Relaxed structures: amorphous Ge21Sn15Se64

A learned potential made each cell by melting and quenching, and DFT then relaxed it at 0 K.

A cell of the glass, with its volume free (21 Ge, 64 Se and 15 Sn atoms), relaxed in r2SCAN+rVV10:
100
Lattice="14.3708 0 0 0 14.3708 0 0 0 14.3708" pbc="T T T"
Ge 11.018 0.169 0.054
Se 3.121 8.07 0.13
Se 0.356 12.505 0.128
Se 7.897 12.313 0.413
Sn 3.014 5.414 0.596
Se 6.499 9.5 1.501
Se 14.288 9.169 1.686
Se 0.812 3.107 1.834
Se 5.294 5.866 1.984
Se 12.431 5.897 2.082
Se 10.363 13.484 2.103
Se 8.644 5.656 2.285
Ge 1.056 13.364 2.269
Se 11.323 2.914 2.445
Se 3.059 0.213 2.517
Sn 4.268 8.317 2.618
Ge 13.988 7.304 3.112
Ge 13.469 2.151 3.166
Se 1.661 11.359 3.403
Se 1.834 6.356 3.505
Ge 10.549 6.384 3.494
Sn 9.864 1.185 3.617
Se 13.617 14.192 3.578
Se 10.149 8.705 3.836
Ge 1.585 4.018 3.907
Se 7.563 2.289 4.068
Ge 8.152 4.593 4.373
Se 3.674 3.075 4.569
Se 5.243 11.262 4.646
Sn 3.43 13.141 4.644
Se 12.363 11.283 5.123
Se 13.98 3.41 5.194
Se 13.508 7.478 5.412
Se 8.624 12.808 5.374
Se 10.202 5.113 5.489
Se 6.397 5.852 5.525
Ge 11.748 9.024 5.56
Se 11.238 0.994 5.804
Se 5.165 0.34 5.855
Sn 0.419 11.284 5.998
Se 2.154 9.371 6.184
Ge 6.332 12.703 6.178
Ge 4.603 4.493 6.312
Se 1.711 13.393 6.564
Ge 9.674 14.113 7.073
Se 2.972 6.004 7.179
Sn 13.806 1.632 7.539
Se 11.006 8.272 7.666
Sn 5.053 9.512 7.695
Se 7.921 1.047 7.895
Se 2.128 1.942 7.9
Se 5.249 3.094 8.12
Sn 8.967 10.193 8.078
Se 6.214 11.882 8.378
Se 13.402 4.104 8.498
Ge 1.526 9.345 8.481
Se 14.218 10.995 8.621
Se 10.945 12.754 8.609
Sn 1.547 4.425 8.667
Se 8.667 4.837 8.66
Se 7.171 8.092 8.915
Se 0.448 7.328 9.196
Ge 8.799 2.62 9.503
Ge 6.484 4.513 9.633
Se 3.372 9.78 9.849
Sn 12.547 8.898 10.024
Se 10.95 1.947 10.232
Sn 2.136 1.411 10.519
Se 11.674 6.228 10.526
Se 9.669 10.199 10.715
Se 4.057 14.074 10.654
Se 5.093 6.074 10.839
Sn 10.169 13.899 10.809
Se 14.323 0.024 10.884
Se 7.081 2.791 11.147
Se 2.253 3.913 11.084
Ge 7.836 8.802 11.098
Se 7.65 13.666 11.105
Sn 1.996 7.636 11.662
Se 5.904 9.981 11.915
Sn 12.938 4.262 12.007
Se 8.271 6.797 12.318
Se 0.356 9.692 12.352
Ge 10.615 6.652 12.585
Se 5.016 4.79 12.842
Se 11.417 12.821 12.794
Ge 4.023 14.043 13.034
Ge 0.192 0.143 13.252
Se 0.152 6.12 13.45
Ge 7.648 14.223 13.417
Se 2.284 1.292 13.573
Se 10.841 4.618 13.687
Se 9.235 1.593 13.799
Se 11.286 8.609 13.754
Ge 13.637 8.275 13.904
Sn 5.809 7.286 14.03
Se 3.8 11.864 13.993
Se 5.684 0.998 14.075
Ge 6.06 10.999 14.087
Se 12.964 1.597 14.293

A cell of the glass, with its volume free (21 Ge, 64 Se and 15 Sn atoms), relaxed in r2SCAN+rVV10:
100
Lattice="14.3614 0 0 0 14.3614 0 0 0 14.3614" pbc="T T T"
Se 9.801 0.646 0.019
Se 12.47 10.38 0.156
Se 1.792 8.341 0.335
Se 4.953 6.382 0.52
Se 8.301 4.011 0.573
Sn 0.094 6.208 0.754
Ge 3.301 4.807 1.262
Se 13.089 13.769 1.588
Ge 9.4 2.232 1.73
Ge 7.49 10.197 1.731
Se 4.557 2.95 1.947
Se 11.653 7.112 2.008
Se 9.789 10.759 2.197
Se 1.978 11.627 2.161
Se 7.642 7.892 2.421
Se 11.449 3.211 2.507
Ge 9.914 8.469 2.873
Se 6.131 11.788 2.903
Ge 12.75 1.311 2.993
Se 0.674 2 3.015
Se 2.032 5.817 2.958
Sn 1.552 9.132 2.981
Se 8.08 1.068 3.296
Se 4.286 8.411 3.362
Se 3.973 14.334 3.571
Se 12.705 10.601 3.814
Ge 13.284 12.856 3.809
Ge 2.534 12.575 4.223
Sn 0.37 4.104 4.547
Ge 5.244 10.278 4.497
Se 8.538 4.958 4.713
Se 11.778 0.1 4.82
Ge 7.862 2.666 5.022
Se 10.15 8.344 5.363
Se 0.643 13.373 5.363
Se 5.595 2.938 5.537
Sn 5.443 7.017 5.482
Sn 10.589 11.165 5.492
Se 0.428 7.571 5.6
Sn 4.966 0.47 5.86
Se 3.556 11.211 5.861
Se 2.729 4.314 6.038
Se 6.711 9.314 6.022
Se 11.949 5.016 6.209
Se 7.16 13.473 6.184
Sn 12.467 7.944 6.688
Ge 9.638 4.492 6.79
Se 9.217 2.176 6.927
Se 14.318 2.036 7.002
Ge 1.633 6.124 7.119
Se 12.788 10.604 7.15
Se 3.368 0.188 7.745
Se 3.386 7.675 7.655
Ge 13.24 3.855 7.959
Sn 2.275 2.613 8.382
Se 11.12 13.715 8.404
Se 9.227 10.398 8.519
Se 7.075 13.559 8.576
Se 9.032 5.79 8.678
Se 5.481 4.312 8.853
Se 0.393 5.437 9.023
Ge 11.526 10.021 9.084
Se 11.961 7.712 9.211
Se 6.651 8.041 9.25
Se 11.487 3.188 9.346
Ge 4.829 6.571 9.258
Ge 9.136 12.685 9.325
Se 0.511 13.257 9.348
Se 5.384 10.018 9.748
Ge 7.592 4.432 10.027
Ge 12.631 13.197 10.192
Se 8.293 2.237 10.682
Se 1.412 9.619 10.727
Se 12.096 11.049 11.123
Ge 1.643 12.022 11.077
Se 3.501 6.616 11.216
Se 3.959 12.437 11.153
Ge 12.662 2.415 11.265
Se 0.593 2.621 11.258
Se 8.648 12.776 11.594
Sn 8.122 10.077 11.683
Se 12.059 0.223 12.032
Se 7.572 5.794 11.976
Sn 3.992 9.568 12.002
Se 4.605 2.8 12.177
Sn 5.172 5.207 12.659
Se 13.215 7.276 12.669
Se 11.684 3.892 12.866
Sn 9.381 2.77 12.977
Sn 0.135 9.63 13.129
Se 9.525 8.1 13.171
Se 0.716 12.219 13.21
Se 1.799 4.49 13.787
Se 6.617 10.619 13.941
Sn 0.332 2.096 14.054
Se 2.471 0.461 14.233
Ge 11.565 8.244 14.159
Sn 4.214 12.491 14.153
Se 6.126 0.032 14.307
Ge 4.483 1.67 14.295

A cell of the glass, with its volume free (21 Ge, 64 Se and 15 Sn atoms), relaxed in r2SCAN+rVV10:
100
Lattice="14.5757 0 0 0 14.5757 0 0 0 14.5757" pbc="T T T"
Se 11.383 3.683 0.228
Sn 12.129 6.387 0.284
Se 6.23 13.951 0.634
Se 1.202 8.845 0.709
Ge 13.143 2.283 0.915
Se 8.626 6.198 1.036
Se 12.012 0.172 1.218
Ge 5.548 11.731 1.241
Ge 6.363 5.96 1.292
Se 2.955 1.58 1.421
Se 3.252 12.26 1.572
Se 9.61 9.485 1.841
Se 5.51 3.801 2.031
Se 2.052 4.98 1.995
Ge 4.359 14.352 2.073
Sn 0.7 7.136 2.527
Se 8.66 2.235 2.575
Se 9.216 13.433 2.625
Se 5.126 7.324 2.834
Se 12.584 11.313 2.772
Sn 10.008 4.683 2.943
Se 12.835 6.619 2.882
Se 13.882 2.978 3.051
Ge 12.981 13.615 3.112
Ge 3.991 5.279 3.246
Ge 10.255 11.415 3.18
Se 0.742 13.464 3.297
Sn 1.268 1.397 3.351
Se 5.839 10.71 3.371
Sn 7.815 8.896 4.023
Se 5.133 0.11 4.26
Sn 10.063 0.956 4.377
Sn 6.626 2.632 4.467
Se 1.69 8.28 4.617
Sn 7.266 12.673 4.871
Se 8.198 5.58 4.953
Se 12.225 14.386 5.183
Se 9.567 10.658 5.3
Se 11.242 3.14 5.449
Se 4.253 4.843 5.563
Se 1.949 1.408 5.802
Se 8.264 0.475 6.166
Se 0.372 4.822 6.15
Se 5.607 8.728 6.334
Se 2.58 11.048 6.34
Ge 2.382 3.626 6.441
Ge 9.593 4.479 6.434
Ge 1.042 7.076 6.561
Se 6.27 12.341 7.492
Se 13.674 7.978 7.634
Ge 3.745 9.429 7.63
Sn 7.012 7.258 8.047
Se 8.144 3.432 8.12
Se 10.808 5.794 8.057
Se 2.732 7.304 8.211
Sn 9.299 0.743 8.594
Se 3.418 3.517 8.593
Sn 2.422 12.237 8.613
Se 8.865 9.356 8.678
Se 10.115 12.862 8.671
Se 3.848 14.377 8.695
Ge 8.025 11.698 8.795
Se 14.441 12.468 8.761
Se 11.486 2.002 9.047
Ge 10.139 3.948 9.372
Ge 2.652 1.553 9.728
Ge 14.107 7.052 9.811
Se 3.804 10.436 9.8
Se 0.267 1.508 9.885
Se 0.642 5.06 10.088
Se 5.811 7.928 10.397
Se 11.613 10.732 10.444
Se 6.128 4.328 10.528
Se 7.862 0.702 10.742
Ge 0.064 13.802 10.685
Ge 7.676 9.266 10.798
Se 12.029 7.049 11.075
Se 0.558 8.912 11.055
Se 7.242 11.564 11.058
Ge 7.742 2.92 11.536
Se 9.733 4.251 11.659
Ge 12.871 9.194 11.73
Se 3.61 1.522 11.926
Sn 13.461 3.948 11.958
Se 1.722 13 12.076
Se 12.649 14.054 12.138
Se 9.049 8.369 12.549
Ge 11.618 11.882 12.502
Ge 5.339 4.393 12.762
Se 3.115 3.602 12.877
Sn 1.817 7.255 13.186
Se 6.885 2.844 13.739
Se 9.7 12.612 13.678
Se 0.216 1.984 13.808
Se 5.258 6.5 13.82
Se 12.775 10.271 13.85
Se 14.506 5.492 13.967
Sn 8.644 10.307 14.143
Se 6.089 10.149 14.152
Sn 0.123 13.789 14.151

A cell of the glass, with its volume free (21 Ge, 64 Se and 15 Sn atoms), relaxed in r2SCAN+rVV10:
100
Lattice="14.4044 0 0 0 14.4044 0 0 0 14.4044" pbc="T T T"
Se 11.697 0.477 0.112
Sn 10.285 8.517 0.365
Se 10.603 11.34 0.401
Se 4.856 2.453 0.518
Se 6.501 5.623 0.553
Se 14.338 6.248 0.82
Ge 12.925 11.573 0.869
Se 7.615 9.119 1.132
Se 0.64 2.333 1.176
Se 3.276 8.334 1.21
Se 8.79 2.549 1.334
Se 2.409 11.851 1.39
Sn 3.443 14.216 1.459
Ge 10.057 4.537 1.602
Ge 6.652 3.533 1.651
Se 5.985 13.634 1.754
Se 13.735 9.615 1.945
Se 12.129 3.564 2.178
Ge 7.292 7.069 2.226
Se 3.176 4.853 2.409
Sn 4.499 10.432 2.398
Se 13.433 13.305 2.411
Sn 8.393 11.55 2.623
Ge 3.602 7.048 3.103
Se 9.325 6.183 3.174
Sn 0.534 11.348 3.474
Se 3.284 0.847 3.784
Sn 5.981 0.738 3.881
Se 10.537 10.454 3.887
Se 8.809 14.283 3.912
Se 6.304 3.32 3.969
Se 5.799 7.326 4.067
Sn 1.72 3.374 4.191
Ge 12.31 3.686 4.547
Se 2.716 10.179 4.645
Se 13.913 5.431 4.685
Se 13.364 1.559 4.757
Se 6.877 10.995 4.922
Sn 11.426 12.827 4.975
Se 2.423 7.849 5.091
Ge 7.854 13.025 5.688
Se 10.357 3.646 5.838
Se 11.47 7.507 5.786
Se 13.482 10.921 5.823
Sn 9.209 9.787 6.21
Se 1.875 13.339 6.255
Se 2.624 4.897 6.43
Se 6.052 14.396 6.354
Se 7.901 6.2 6.633
Ge 0.386 5.251 6.94
Ge 10.215 5.807 6.87
Ge 14.057 1.546 7.049
Se 9.581 12.406 7.182
Se 1.96 1.024 7.313
Ge 0.025 12.422 7.44
Se 12.801 14.117 7.923
Ge 12.286 7.795 8.032
Se 0.219 7.314 8.138
Se 13.681 3.55 8.253
Se 6.185 2.636 8.595
Se 4.939 6.239 8.627
Se 11.585 9.968 8.57
Ge 7.199 6.994 8.77
Se 7.413 9.359 8.935
Se 4.353 12.585 9
Se 11.048 6.04 9.077
Se 3.446 8.951 9.104
Se 10.479 2.39 9.243
Se 0.427 11.473 9.579
Se 7.726 13.613 9.621
Sn 8.18 1.727 9.904
Ge 2.753 11.072 9.89
Ge 5.889 4.531 9.959
Se 7.965 5.585 10.528
Ge 5.753 13.176 10.83
Sn 11.556 10.437 11.319
Se 10.706 13.247 11.321
Se 13.83 1.027 11.377
Ge 3.417 8.487 11.442
Sn 7.117 9.464 11.5
Se 4.452 4.155 11.795
Se 4.326 0.324 11.924
Sn 11.633 2.557 11.878
Se 13.64 4.456 11.888
Se 1.853 6.842 11.957
Se 9.471 8.673 12.097
Se 2.78 10.674 12.23
Se 7.91 2.274 12.43
Se 5.466 7.754 12.383
Ge 5.553 2.231 12.645
Se 6.452 11.693 12.579
Ge 12.669 13.852 12.6
Se 12.771 8.226 12.781
Se 14.043 11.989 13.209
Ge 12.768 5.945 13.423
Sn 9.402 13.649 13.687
Se 10.399 5.455 13.826
Ge 0.81 8.29 13.807
Se 1.797 0.885 14.149
Sn 1.81 4.416 14.286

A cell of the glass, with its volume free (21 Ge, 64 Se and 15 Sn atoms), relaxed in r2SCAN+rVV10:
100
Lattice="14.4041 0 0 0 14.4041 0 0 0 14.4041" pbc="T T T"
Se 2.793 10.833 0.032
Se 4.793 13.796 0.082
Sn 0.57 12.077 0.166
Se 11.313 12.916 0.186
Se 0.435 0.262 0.397
Sn 6.534 10.594 0.424
Sn 9.471 0.276 0.815
Ge 9.473 7.995 0.893
Se 3.959 7.74 1.021
Ge 9.894 11.282 1.067
Ge 6.055 6.651 1.162
Se 7.117 1.64 1.786
Ge 11.037 3.082 2.007
Se 8.105 12.599 1.978
Se 2.93 2.201 2.133
Se 13.66 11.308 2.2
Se 13.284 3.771 2.255
Se 7.364 8.241 2.323
Se 5.475 4.807 2.546
Se 10.663 9.606 2.47
Ge 1.401 0.527 2.62
Se 9.564 4.882 2.562
Ge 7.524 3.739 3.042
Se 10.69 1.006 3.142
Se 2.694 12.953 3.133
Se 2.463 9.364 3.455
Ge 1.058 11.26 3.719
Se 13.512 7.892 3.938
Se 2.111 5.488 4.123
Se 14.339 0.835 4.472
Ge 1.315 7.679 4.714
Se 6.331 0.214 4.944
Sn 13.267 3.714 4.864
Se 5.054 7.362 4.947
Se 5.541 11.08 4.96
Se 12.314 6.244 5.14
Se 7.551 3.593 5.392
Sn 11.831 11.72 5.403
Se 3.405 2.212 5.519
Se 8.558 8.867 5.507
Sn 9.412 1.375 5.608
Se 0.216 11.547 5.894
Ge 6.252 9.093 6.044
Sn 1.942 13.95 6.015
Se 11.184 3.358 6.221
Ge 2.495 4.272 6.178
Ge 6.382 12.777 6.383
Sn 5.753 2.005 6.888
Se 11.798 14.064 6.917
Ge 3.925 7.35 7.032
Se 1.625 8.087 7.026
Se 8.612 12.004 7.026
Se 0.316 3.878 7.09
Se 11.757 10.008 7.516
Ge 9.701 8.887 7.582
Se 3.977 5.105 7.827
Se 10.14 6.56 7.997
Sn 13.171 6.39 8.11
Se 4.893 13.181 8.144
Se 5.384 8.759 8.258
Ge 9.936 13.566 8.281
Se 1.023 0.087 8.602
Se 8.531 1.03 8.749
Se 14.015 12.68 9.121
Sn 13.255 1.8 9.21
Se 8.463 9.288 9.587
Se 7.11 5.283 9.732
Se 11.962 4.407 9.76
Ge 8.778 6.92 9.945
Se 1.188 5.938 10.147
Sn 6.799 13.166 10.063
Se 1.984 9.685 10.169
Se 10.641 12.692 10.393
Se 12.697 8.253 10.688
Se 5.315 0.925 10.895
Ge 0.889 11.688 10.892
Ge 0.608 8.026 11.149
Se 11.533 0.328 11.178
Sn 9.327 1.994 11.192
Se 0.611 2.106 11.321
Se 2.573 13.33 11.329
Ge 11.92 6.06 11.428
Se 4.331 7.189 11.549
Sn 5.701 4.934 11.98
Se 5.748 11.051 12.024
Se 9.769 6.654 12.089
Sn 0.522 4.44 12.157
Se 13.606 11.381 12.541
Se 8.324 14.173 12.768
Ge 3.931 12.184 12.884
Ge 6.18 0.728 13.015
Se 12.86 5.283 13.427
Ge 2.994 6.916 13.425
Se 0.887 8.011 13.479
Se 7.333 6.182 13.702
Se 8.946 9.992 13.672
Sn 2.892 1.584 13.922
Se 2.355 4.653 13.965
Se 10.738 2.364 14.197
Se 6.205 2.809 14.174

A cell of the glass, with its volume free (21 Ge, 64 Se and 15 Sn atoms), relaxed in r2SCAN+rVV10:
100
Lattice="14.5071 0 0 0 14.5071 0 0 0 14.5071" pbc="T T T"
Ge 2.684 7.109 0.385
Se 4.628 11.495 0.52
Sn 3.212 13.608 0.949
Ge 6.614 0.653 1.142
Se 10.946 1.138 1.059
Se 0.744 2.169 1.206
Se 13.256 13.149 1.174
Sn 12.807 2.871 1.348
Se 12.872 8.313 1.288
Se 4.333 1.302 1.36
Se 4.274 5.758 1.551
Se 7.644 2.775 1.703
Se 2.217 8.835 1.973
Se 9.518 7.033 2.087
Ge 14.447 11.265 2.227
Se 7.273 13.44 2.621
Ge 11.203 8.511 2.91
Se 6.287 9.219 2.866
Se 10.055 10.608 3.01
Se 2.007 12.752 3.006
Sn 14.216 6.861 3.113
Sn 4.235 7.739 3.197
Se 12.512 4.296 3.487
Ge 7.877 7.616 3.66
Se 6.89 5.555 4.33
Se 10.404 14.058 4.307
Se 1.914 3.794 4.356
Se 13.483 12.132 4.424
Se 13.925 0.906 4.573
Sn 5.555 12.544 4.62
Se 4.302 0.54 4.757
Ge 11.134 11.846 4.763
Ge 14.18 3.234 4.87
Se 12.224 7.701 4.873
Sn 1.786 0 5.228
Se 7.736 2.077 5.324
Se 2.385 10.496 5.41
Se 3.547 7.06 5.528
Se 8.747 8.38 5.727
Ge 8.882 0.084 6.034
Sn 13.513 9.951 6.312
Se 4.823 3.756 6.369
Ge 7.94 6.262 6.369
Ge 2.453 3.669 6.684
Se 7.344 12.984 6.716
Ge 3.641 9.062 6.808
Ge 1.891 12.364 6.834
Se 9.845 4.953 6.92
Se 11.051 10.98 6.904
Se 13.654 3.866 7.129
Ge 8.735 2.91 7.334
Sn 4.952 0.851 7.42
Se 5.695 9.96 7.436
Se 2.069 1.499 7.578
Se 0.957 5.259 7.673
Se 10.198 1.129 7.788
Se 3.812 12.864 8.118
Se 6.528 6.601 8.242
Se 0.072 11.968 8.302
Se 13.525 7.996 8.421
Ge 5.673 4.427 8.517
Se 2.604 8.219 8.746
Se 7.282 2.855 9.252
Se 9.517 8.456 9.489
Se 3.831 4.898 9.88
Ge 11.838 8.065 10.03
Sn 4.987 9.259 9.975
Sn 0.575 9.807 9.952
Se 9.948 12.721 10.045
Sn 2.262 13.982 10.19
Se 4.453 1.016 10.758
Se 12.107 5.862 10.925
Se 3.485 11.501 10.91
Se 9.908 5.003 10.993
Ge 3.344 2.998 11.253
Se 0.946 2.962 11.375
Ge 8.857 7.073 11.417
Se 12.379 9.852 11.459
Sn 9.809 10.61 11.617
Se 10.225 1.455 11.683
Se 13.348 13.708 11.69
Se 6.607 6.813 11.847
Se 7.155 10.701 11.785
Ge 10.942 13.702 11.936
Se 3.585 8.086 12.897
Sn 3.016 10.586 13.224
Se 9.588 8.337 13.294
Se 1.869 14.105 13.335
Se 3.942 3.85 13.406
Ge 6.991 8.727 13.49
Se 7.171 14.432 13.507
Se 0.497 10.529 13.657
Se 10.422 12.204 13.725
Ge 14.355 12.867 13.657
Ge 10.331 2.577 13.78
Sn 1.431 3.709 13.778
Se 12.043 4.288 13.903
Se 8.154 3.591 14.095
Se 0.591 6.081 14.326
Sn 7.608 11.999 14.453
